Relaxed structures from a DFT study of gaseous RhOF2; name: difluorooxorhodium

They can include metastable forms and fragments. An ion may have rearranged or come apart. Learned potentials proposed many of the starting structures.

The neutral form of RhOF2 (2 F, 1 O and 1 Rh atoms, doublet), relaxed in ωB97X-D3(BJ):
4
pbc="F F F"
Rh 0.031 0.085 -0.114
O 0.36 1.041 -1.371
F 1.17 -0.344 1.269
F -1.561 -0.782 0.216

The cation of RhOF2 (2 F, 1 O and 1 Rh atoms, charge +1, singlet), relaxed in ωB97X-D3(BJ):
4
pbc="F F F"
Rh 0.043 0.111 -0.164
O 0.378 0.97 -1.422
F 1.024 -0.356 1.246
F -1.446 -0.725 0.339

The anion of RhOF2 (2 F, 1 O and 1 Rh atoms, charge -1, triplet), relaxed in ωB97X-D3(BJ):
4
pbc="F F F"
Rh -0.121 0.094 -0.263
O 0.607 1.208 -1.326
F 1.061 -0.166 1.265
F -1.548 -1.136 0.324
